Crystal record: In4S4TeSe (Imm2)

This crystal was built from In2S2Te (I41md; itself a constructed crystal) by replacing 50% of the Te by Se in an ordered pattern.

Method
Our DFT code relaxed the cell in r2SCAN, with our DFT code's soft PAW datasets, plane waves to 500 eV, Gaussian smearing of 0.02 eV. A copy was also relaxed with the hybrid HSE06 (VASP) and PBEsol (our DFT code).

Computing times, on virtual CPUs of a shared AMD EPYC server
Method | k-points | One run
r2SCAN (our DFT code) | 4×4×4 | 1.8 min on 1 CPU
PBEsol (our DFT code) | 4×4×4 | 51 s on 1 CPU
r2SCAN+D3(BJ) (our DFT code) | 4×4×4 | 52 s on 1 CPU
DD-r2SCANH (our DFT code) | 3×3×3 | 1.9 min on 2 CPUs
HSE06 (VASP) | 2×2×2 | not given
One run is the wall time to compute the 10-atom cell from scratch, at fixed geometry with those k-points, plus any analysis of its bands, orbitals and charges, which differs between methods. One run of DD-r2SCANH (our DFT code) leaves out the run for its permittivity. Semilocal runs correct the energies, forces and stresses of HSE06 (VASP) for a coarse k-mesh, and a single run's time leaves them out.

Spin-orbit coupling is left out of the properties listed below, though the crystal holds Te. The formation energy's elemental references include the S8 molecule. The HSE06 k-mesh is coarse, which can put its gap about 0.05 eV off.

Structure
data_In4S4TeSe
_symmetry_space_group_name_H-M 'Imm2'
_symmetry_Int_Tables_number 44
_cell_length_a 7.428
_cell_length_b 7.601
_cell_length_c 11.245
_cell_angle_alpha 90
_cell_angle_beta 90
_cell_angle_gamma 90
loop_
_atom_site_label
_atom_site_fract_x
_atom_site_fract_y
_atom_site_fract_z
S1 0 0.2589 0.7823
S2 0.246 0 0.0305
In1 0 0.2287 0.002
In2 0.268 0 0.2506
Se1 0 0 0.3901
Te1 0 0.5 0.1609

Properties
Property | Method and value
Band gap (eV) | r2SCAN gives 1.94, HSE06 gives 2.46, PBEsol gives 1.49
Formation energy (eV/atom) | r2SCAN gives −0.687, HSE06 gives −0.614, PBEsol gives −0.485
Volume per atom (Å³) | r2SCAN gives 31.75, HSE06 gives 32.13, PBEsol gives 30.80
Mean static permittivity | r2SCAN gives 7.8, PBEsol gives 8.6
Bulk modulus (GPa) | PBEsol gives 17

In r2SCAN the valence edge is mainly Te p.

Stability
At 0 K, r2SCAN finds no imaginary vibration at the zone centre, though the machine-learned potential PET-OMAD-S finds a vibration that is very soft or unstable.